Relaxed structures: Fm-3m MgS(100) on Pnma Ca2Si(001)

8 cells of MgS(100) on 3 of Ca2Si(001), with [011] along [100]; the film is strained by +3.6% and −1.5% in the plane and −0.4% along its normal. The learned potential PET-MAD placed the film on the substrate, for up to three pairs of terminations. DFT then relaxed up to 6 Å on each side of the interface, with the rest of the substrate held and the rest of the film rigid, and the same atoms of each slab alone.

The interface (60 Ca, 56 Mg, 56 S and 30 Si atoms), relaxed in r2SCAN+rVV10:
202
Lattice="0 7.5898 0 -14.427 0 0 0 0 51.84" pbc="T T F"
Ca -10.821 3.542 6.507
Ca -6.012 3.542 6.507
Ca -1.203 3.542 6.507
Si -13.227 1.941 7.136
Si -8.418 1.941 7.136
Si -3.609 1.941 7.136
Ca -13.233 6.577 7.152
Ca -8.424 6.577 7.152
Ca -3.615 6.577 7.152
Ca -10.822 1.074 8.625
Ca -6.013 1.074 8.625
Ca -1.204 1.074 8.625
Si -10.828 5.679 8.78
Si -6.019 5.679 8.78
Si -1.21 5.679 8.78
Ca -13.226 3.678 9.53
Ca -8.417 3.678 9.53
Ca -3.608 3.678 9.53
Ca -13.221 7.482 10.799
Ca -8.412 7.482 10.799
Ca -3.603 7.482 10.799
Si -10.82 1.921 11.471
Si -6.011 1.921 11.471
Si -1.202 1.921 11.471
Ca -10.82 4.967 11.731
Ca -6.011 4.967 11.731
Ca -1.202 4.967 11.731
Ca -13.225 2.623 13.084
Ca -8.416 2.623 13.084
Ca -3.607 2.623 13.084
Si -13.225 5.669 13.344
Si -8.416 5.669 13.344
Si -3.607 5.669 13.344
Ca -10.82 0.145 14.014
Ca -6.011 0.145 14.014
Ca -1.202 0.145 14.014
Ca -10.82 3.94 15.3
Ca -6.011 3.94 15.3
Ca -1.202 3.94 15.3
Si -13.225 1.874 15.97
Si -8.416 1.874 15.97
Si -3.607 1.874 15.97
Ca -13.225 6.418 16.23
Ca -8.416 6.418 16.23
Ca -3.607 6.418 16.23
Ca -10.82 1.172 17.583
Ca -6.011 1.172 17.583
Ca -1.202 1.172 17.583
Si -10.82 5.716 17.843
Si -6.011 5.716 17.843
Si -1.202 5.716 17.843
Ca -13.225 3.65 18.513
Ca -8.416 3.65 18.513
Ca -3.607 3.65 18.513
Ca -13.225 7.444 19.799
Ca -8.416 7.444 19.799
Ca -3.607 7.444 19.799
Si -10.82 1.921 20.469
Si -6.011 1.921 20.469
Si -1.202 1.921 20.469
Ca -10.82 4.967 20.729
Ca -6.011 4.967 20.729
Ca -1.202 4.967 20.729
Ca -13.225 2.623 22.082
Ca -8.416 2.623 22.082
Ca -3.607 2.623 22.082
Si -13.225 5.669 22.342
Si -8.416 5.669 22.342
Si -3.607 5.669 22.342
Ca -10.838 0.129 23.024
Ca -5.993 0.13 23.024
Ca -1.202 0.137 23.02
Ca -1.201 3.875 24.238
Ca -10.838 3.889 24.289
Ca -5.991 3.89 24.291
Si -13.225 1.88 24.98
Si -3.604 1.881 24.982
Si -8.414 1.934 25.076
Ca -13.217 6.549 25.141
Ca -3.613 6.549 25.143
Ca -8.413 6.524 25.19
Si -1.2 5.641 26.586
Si -10.871 5.676 26.659
Si -5.958 5.679 26.666
Ca -10.776 1.014 26.782
Ca -6.053 1.017 26.782
Ca -1.2 0.951 26.831
Ca -13.308 3.922 27.117
Ca -3.518 3.923 27.119
Ca -8.416 4.02 27.336
Mg -11.834 6.16 29.249
Mg -1.187 6.108 29.278
Mg -4.961 6.167 29.254
S -13.811 0.66 29.543
S -2.987 0.654 29.548
S -10.193 0.574 29.728
S -6.603 0.576 29.732
S -10.111 4.17 29.825
S -6.684 4.167 29.824
S -13.74 4.276 29.816
S -3.058 4.271 29.816
Mg -8.393 6.266 29.873
Mg -1.185 2.444 30.03
Mg -12.008 2.388 30.079
Mg -4.789 2.386 30.081
Mg -8.398 2.311 30.156
Mg -13.82 0.448 32.311
Mg -2.975 0.448 32.312
S -11.994 6.209 32.349
S -4.802 6.208 32.348
S -1.184 6.215 32.315
Mg -10.243 0.47 32.429
Mg -6.552 0.471 32.43
S -1.184 2.406 32.449
Mg -10.212 4.322 32.399
Mg -6.583 4.32 32.398
Mg -13.801 4.378 32.398
Mg -2.994 4.377 32.398
S -8.397 6.213 32.387
S -12.018 2.387 32.484
S -8.398 2.357 32.536
S -4.777 2.386 32.486
S -13.807 0.507 34.998
S -10.201 0.507 34.998
S -6.594 0.507 34.998
S -2.987 0.507 34.998
Mg -12.004 2.404 34.998
Mg -8.397 2.404 34.998
Mg -4.79 2.404 34.998
Mg -1.184 2.404 34.998
S -13.807 4.302 34.998
S -10.201 4.302 34.998
S -6.594 4.302 34.998
S -2.987 4.302 34.998
Mg -12.004 6.199 34.998
Mg -8.397 6.199 34.998
Mg -4.79 6.199 34.998
Mg -1.184 6.199 34.998
Mg -13.807 0.507 37.577
Mg -10.201 0.507 37.577
Mg -6.594 0.507 37.577
Mg -2.987 0.507 37.577
S -12.004 2.404 37.577
S -8.397 2.404 37.577
S -4.79 2.404 37.577
S -1.184 2.404 37.577
Mg -13.807 4.302 37.577
Mg -10.201 4.302 37.577
Mg -6.594 4.302 37.577
Mg -2.987 4.302 37.577
S -12.004 6.199 37.577
S -8.397 6.199 37.577
S -4.79 6.199 37.577
S -1.184 6.199 37.577
S -13.807 0.507 40.156
S -10.201 0.507 40.156
S -6.594 0.507 40.156
S -2.987 0.507 40.156
Mg -12.004 2.404 40.156
Mg -8.397 2.404 40.156
Mg -4.79 2.404 40.156
Mg -1.184 2.404 40.156
S -13.807 4.302 40.156
S -10.201 4.302 40.156
S -6.594 4.302 40.156
S -2.987 4.302 40.156
Mg -12.004 6.199 40.156
Mg -8.397 6.199 40.156
Mg -4.79 6.199 40.156
Mg -1.184 6.199 40.156
S -12.005 2.401 42.704
S -8.398 2.401 42.704
S -4.792 2.401 42.704
S -1.185 2.401 42.704
S -12.005 6.196 42.704
S -8.398 6.196 42.704
S -4.792 6.196 42.704
S -1.185 6.196 42.704
Mg -13.807 0.507 42.781
Mg -10.201 0.507 42.781
Mg -6.594 0.507 42.781
Mg -2.987 0.507 42.781
Mg -13.807 4.302 42.781
Mg -10.201 4.302 42.781
Mg -6.594 4.302 42.781
Mg -2.987 4.302 42.781
Mg -12.007 2.405 45.198
Mg -8.401 2.405 45.198
Mg -4.794 2.405 45.198
Mg -1.187 2.405 45.198
Mg -12.007 6.2 45.198
Mg -8.401 6.2 45.198
Mg -4.794 6.2 45.198
Mg -1.187 6.2 45.198
S -13.809 0.503 45.378
S -10.202 0.503 45.378
S -6.596 0.503 45.378
S -2.989 0.503 45.378
S -13.809 4.298 45.378
S -10.202 4.298 45.378
S -6.596 4.298 45.378
S -2.989 4.298 45.378

The strained slab of Fm-3m MgS(100) alone (56 Mg and 56 S atoms), relaxed in r2SCAN+rVV10:
112
Lattice="0 7.5898 0 -14.427 0 0 0 0 28.8" pbc="T T F"
S -13.807 0.534 6.583
S -10.2 0.534 6.583
S -6.594 0.534 6.583
S -2.987 0.534 6.583
S -13.807 4.329 6.583
S -10.2 4.329 6.583
S -6.593 4.329 6.583
S -2.987 4.329 6.583
Mg -12.004 2.433 6.768
Mg -8.398 2.433 6.768
Mg -4.791 2.433 6.768
Mg -1.184 2.433 6.768
Mg -12.004 6.228 6.768
Mg -8.398 6.228 6.768
Mg -4.791 6.228 6.768
Mg -1.184 6.228 6.768
Mg -13.806 0.537 9.195
Mg -10.199 0.537 9.195
Mg -6.593 0.537 9.195
Mg -2.986 0.537 9.195
Mg -13.806 4.332 9.195
Mg -10.199 4.332 9.195
Mg -6.593 4.332 9.195
Mg -2.986 4.332 9.195
S -12.003 2.434 9.259
S -8.396 2.434 9.259
S -4.789 2.434 9.259
S -1.182 2.434 9.259
S -12.003 6.229 9.259
S -8.396 6.229 9.259
S -4.789 6.229 9.259
S -1.182 6.229 9.259
S -13.804 0.54 11.821
S -10.198 0.54 11.821
S -6.591 0.54 11.821
S -2.984 0.54 11.821
Mg -12.001 2.438 11.821
Mg -8.394 2.438 11.821
Mg -4.788 2.438 11.821
Mg -1.181 2.438 11.821
S -13.804 4.335 11.821
S -10.198 4.335 11.821
S -6.591 4.335 11.821
S -2.984 4.335 11.821
Mg -12.001 6.233 11.821
Mg -8.394 6.233 11.821
Mg -4.788 6.233 11.821
Mg -1.181 6.233 11.821
Mg -13.804 0.54 14.4
Mg -10.198 0.54 14.4
Mg -6.591 0.54 14.4
Mg -2.984 0.54 14.4
S -12.001 2.438 14.4
S -8.394 2.438 14.4
S -4.788 2.438 14.4
S -1.181 2.438 14.4
Mg -13.804 4.335 14.4
Mg -10.198 4.335 14.4
Mg -6.591 4.335 14.4
Mg -2.984 4.335 14.4
S -12.001 6.233 14.4
S -8.394 6.233 14.4
S -4.788 6.233 14.4
S -1.181 6.233 14.4
S -13.804 0.54 16.979
S -10.198 0.54 16.979
S -6.591 0.54 16.979
S -2.984 0.54 16.979
Mg -12.001 2.438 16.979
Mg -8.394 2.438 16.979
Mg -4.788 2.438 16.979
Mg -1.181 2.438 16.979
S -13.804 4.335 16.979
S -10.198 4.335 16.979
S -6.591 4.335 16.979
S -2.984 4.335 16.979
Mg -12.001 6.233 16.979
Mg -8.394 6.233 16.979
Mg -4.788 6.233 16.979
Mg -1.181 6.233 16.979
S -12.002 2.434 19.527
S -8.395 2.434 19.527
S -4.789 2.434 19.527
S -1.182 2.434 19.527
S -12.002 6.229 19.527
S -8.395 6.229 19.527
S -4.789 6.229 19.527
S -1.182 6.229 19.527
Mg -13.804 0.54 19.604
Mg -10.198 0.54 19.604
Mg -6.591 0.54 19.604
Mg -2.984 0.54 19.604
Mg -13.804 4.335 19.604
Mg -10.198 4.335 19.604
Mg -6.591 4.335 19.604
Mg -2.984 4.335 19.604
Mg -12.004 2.438 22.021
Mg -8.398 2.438 22.021
Mg -4.791 2.438 22.021
Mg -1.184 2.438 22.021
Mg -12.004 6.233 22.021
Mg -8.398 6.233 22.021
Mg -4.791 6.233 22.021
Mg -1.184 6.233 22.021
S -13.806 0.537 22.201
S -10.199 0.537 22.201
S -6.593 0.537 22.201
S -2.986 0.537 22.201
S -13.806 4.332 22.201
S -10.199 4.332 22.201
S -6.593 4.332 22.201
S -2.986 4.332 22.201
